Relaxed surfaces of PbTi10B16Cd2 (P3m1)

Miller indices refer to the conventional cell with roughly a = 3.0 Å, c = 37.8 Å. A slab's termination, or an adsorbate's site, needn't be the most stable one. Unless it was free, the lattice is the bulk crystal's, which may come from another functional.

A (0001) slab (16 B, 2 Cd, 1 Pb and 10 Ti atoms), relaxed in r2SCAN with the first 21 atoms held:
29
Lattice="3.0484 0 0 -1.5242 2.64 0 0 0 49.7796" pbc="T T F"
Ti 0 0 12.903
B 1.524 0.88 14.514
B 0 1.76 14.512
Ti 0 0 16.121
B 1.524 0.88 17.726
B 0 1.76 17.727
Ti 0 0 19.337
B 0 1.76 20.947
B 1.524 0.88 20.95
Ti 0 0 22.474
Pb 0 1.76 24.89
Ti 0 0 27.306
B 1.524 0.88 28.83
B 0 1.76 28.833
Ti 0 0 30.443
B 1.524 0.88 32.054
B 0 1.76 32.053
Ti 0 0 33.659
B 1.524 0.88 35.268
B 0 1.76 35.265
Ti 0 0 36.877
Cd 1.524 0.88 7.318
Ti 0 0 9.759
B 1.524 0.88 11.288
B 0 1.76 11.28
B 1.524 0.88 38.501
B 0 1.76 38.492
Ti 0 0 40.021
Cd 0 1.76 42.464
